Relaxed surfaces of K2NiAs2 (Cmcm)

Miller indices refer to the conventional cell with roughly a = 6.5 Å, b = 13.8 Å, c = 5.8 Å. A slab's termination, or an adsorbate's site, needn't be the most stable one. Unless it was free, the lattice is the bulk crystal's, which may come from another functional.

A (010) slab (8 As, 8 K and 4 Ni atoms), relaxed in r2SCAN+rVV10:
20
Lattice="5.6886 0 0 0 6.5379 0 0 0 28.1779" pbc="T T F"
K 1.422 0 7.817
As 4.266 1.212 9.206
As 4.266 5.326 9.206
K 1.422 3.269 9.501
Ni 0 0 10.633
Ni 2.844 0 10.633
K 4.266 3.269 11.904
As 1.422 1.206 12.056
As 1.422 5.332 12.056
K 4.266 0 13.498
K 1.422 3.269 14.68
As 4.266 2.063 16.122
As 4.266 4.475 16.122
K 1.422 0 16.274
Ni 0 3.269 17.545
Ni 2.844 3.269 17.545
K 4.266 0 18.677
As 1.422 2.057 18.972
As 1.422 4.481 18.972
K 4.266 3.269 20.36

A (110) slab (12 As, 12 K and 6 Ni atoms), relaxed in r2SCAN+rVV10:
30
Lattice="5.6886 0 0 0 7.6321 0 0 0 32.204" pbc="T T F"
K 4.266 0.645 7.949
As 4.266 3.761 8.54
K 1.422 5.294 8.795
As 1.422 1.173 9.523
Ni 2.855 2.889 10.22
Ni 5.678 2.889 10.22
As 4.266 4.662 10.768
K 4.266 0.254 11.445
As 1.422 1.978 11.825
K 1.422 5.326 12.591
K 4.266 3.066 13.698
As 4.266 6.371 14.415
K 1.422 0.549 14.861
As 1.422 3.81 15.596
Ni 0 5.601 16.102
Ni 2.844 5.601 16.102
As 4.266 7.391 16.608
K 4.266 3.02 17.343
As 1.422 4.83 17.789
K 1.422 0.503 18.506
K 4.266 5.875 19.613
As 4.266 1.591 20.379
K 1.422 3.315 20.759
As 1.422 6.539 21.436
Ni 0.01 0.68 21.984
Ni 2.834 0.68 21.984
As 4.266 2.396 22.681
K 4.266 5.907 23.409
As 1.422 7.44 23.664
K 1.422 2.923 24.255

A (100) slab (16 As, 16 K and 8 Ni atoms), relaxed in r2SCAN+rVV10:
40
Lattice="5.6886 0 0 0 13.7933 0 0 0 27.7859" pbc="T T F"
As 4.266 1.198 7.946
As 1.422 12.596 7.946
K 1.422 2.602 8.42
K 4.266 11.192 8.42
Ni 0 0 9.326
Ni 2.844 0 9.326
K 4.266 5.147 9.271
K 1.422 8.647 9.271
As 4.266 1.571 10.358
As 1.422 12.223 10.358
As 1.422 5.489 10.818
As 4.266 8.305 10.818
Ni 0 6.897 12.041
Ni 2.844 6.897 12.041
K 1.422 1.252 12.198
K 4.266 12.541 12.198
K 4.266 4.021 12.45
K 1.422 9.772 12.45
As 1.422 5.527 13.26
As 4.266 8.266 13.26
As 4.266 1.369 14.525
As 1.422 12.424 14.525
K 1.422 2.875 15.336
K 4.266 10.918 15.336
K 4.266 5.645 15.588
K 1.422 8.149 15.588
Ni 0 0 15.745
Ni 2.844 0 15.745
As 4.266 1.408 16.968
As 1.422 12.385 16.968
As 1.422 5.326 17.428
As 4.266 8.467 17.428
K 1.422 1.75 18.515
Ni 0 6.897 18.46
Ni 2.844 6.897 18.46
K 4.266 12.043 18.515
K 4.266 4.295 19.366
K 1.422 9.498 19.366
As 1.422 5.699 19.84
As 4.266 8.094 19.84
